Relaxed structures: P4/nmm ZrSiSe(001) on P63/mmc Ru(10-11)

3 cells of ZrSiSe(001) on 3 of Ru(10-11), with [110] along [2-1-1-3]; the film is strained by +3.2% and −2.4% in the plane and −0.5% along its normal. The learned potential PET-MAD placed the film on the substrate, for up to three pairs of terminations. DFT then relaxed up to 6 Å on each side of the interface, with the rest of the substrate held and the rest of the film rigid, and the same atoms of each slab alone.

The interface (36 Ru, 12 Se, 12 Si and 12 Zr atoms), relaxed in r2SCAN+rVV10:
72
Lattice="1.3496 4.8653 0 -8.0975 0 0 0 0 40.32" pbc="T T F"
Ru -5.4 4.692 6.553
Ru -2.7 4.692 6.553
Ru -0.001 4.692 6.553
Ru -6.748 2.472 6.837
Ru -4.049 2.472 6.837
Ru -1.35 2.472 6.837
Ru -5.4 0.918 8.509
Ru -2.701 0.918 8.509
Ru -0.002 0.918 8.509
Ru -5.399 3.544 8.813
Ru -2.7 3.544 8.813
Ru 0 3.544 8.813
Ru -6.749 2.057 10.563
Ru -4.049 2.057 10.563
Ru -1.35 2.057 10.563
Ru -6.748 4.677 10.899
Ru -4.049 4.677 10.899
Ru -1.35 4.677 10.899
Ru -5.399 3.188 12.597
Ru -2.699 3.19 12.603
Ru 0.003 3.194 12.601
Ru -6.749 0.931 12.926
Ru -4.056 0.932 12.926
Ru -1.35 0.939 12.926
Ru -4.06 4.343 14.686
Ru -6.753 4.362 14.673
Ru -1.354 4.359 14.66
Ru -5.404 2.081 14.998
Ru -2.694 2.1 14.986
Ru 0.016 2.088 14.996
Ru -4.033 0.557 16.64
Ru -6.742 0.564 16.672
Ru -1.363 0.569 16.671
Ru -1.363 3.179 16.933
Ru -6.755 3.174 16.966
Ru -4.034 3.161 17.004
Se -3.093 1.227 18.837
Se -4.953 4.516 18.931
Se -0.029 2.844 19.007
Zr -0.685 0.399 19.949
Zr -5.61 2.065 19.916
Zr -2.479 3.694 19.926
Si -4.721 0.446 22.065
Si -7.195 1.247 22.087
Si -1.582 2.062 22.067
Si -4.052 2.873 22.079
Si -6.519 3.669 22.072
Si -0.911 4.499 22.093
Zr -3.151 1.25 24.227
Zr -0.002 2.872 24.227
Zr -4.95 4.494 24.227
Se -0.677 0.439 25.252
Se -5.625 2.061 25.252
Se -2.476 3.683 25.252
Se -3.152 1.25 27.392
Se -0.003 2.872 27.392
Se -4.952 4.494 27.392
Zr -0.677 0.439 28.417
Zr -5.626 2.06 28.417
Zr -2.477 3.682 28.417
Si -4.725 0.439 30.556
Si -7.201 1.251 30.576
Si -1.576 2.061 30.556
Si -4.052 2.873 30.576
Si -6.524 3.683 30.556
Si -0.903 4.495 30.576
Zr -3.148 1.253 32.708
Zr 0.001 2.874 32.708
Zr -4.947 4.496 32.708
Se -0.674 0.443 33.83
Se -5.622 2.064 33.83
Se -2.474 3.686 33.83

The strained slab of P4/nmm ZrSiSe(001) alone (12 Se, 12 Si and 12 Zr atoms), relaxed in r2SCAN+rVV10:
36
Lattice="1.3496 4.8653 0 -8.0975 0 0 0 0 28.8" pbc="T T F"
Se -3.159 1.317 6.89
Se -0.011 2.939 6.89
Se -4.958 4.561 6.891
Zr -0.685 0.507 8.014
Zr -5.633 2.128 8.015
Zr -2.483 3.75 8.015
Si -4.734 0.505 10.148
Si -1.585 2.127 10.148
Si -6.533 3.748 10.148
Si -7.209 1.315 10.168
Si -4.06 2.937 10.168
Si -0.911 4.559 10.167
Zr -3.159 1.315 12.308
Zr -0.01 2.937 12.308
Zr -4.958 4.558 12.308
Se -0.685 0.504 13.333
Se -5.633 2.125 13.333
Se -2.484 3.747 13.333
Se -3.16 1.315 15.472
Se -0.011 2.937 15.472
Se -4.959 4.558 15.472
Zr -0.685 0.503 16.498
Zr -5.634 2.125 16.498
Zr -2.485 3.747 16.498
Si -4.733 0.504 18.637
Si -1.584 2.125 18.637
Si -6.532 3.747 18.637
Si -7.209 1.315 18.657
Si -4.059 2.937 18.657
Si -0.911 4.559 18.657
Zr -3.156 1.317 20.789
Zr -0.007 2.939 20.789
Zr -4.955 4.561 20.789
Se -0.682 0.507 21.91
Se -5.63 2.129 21.91
Se -2.481 3.751 21.91
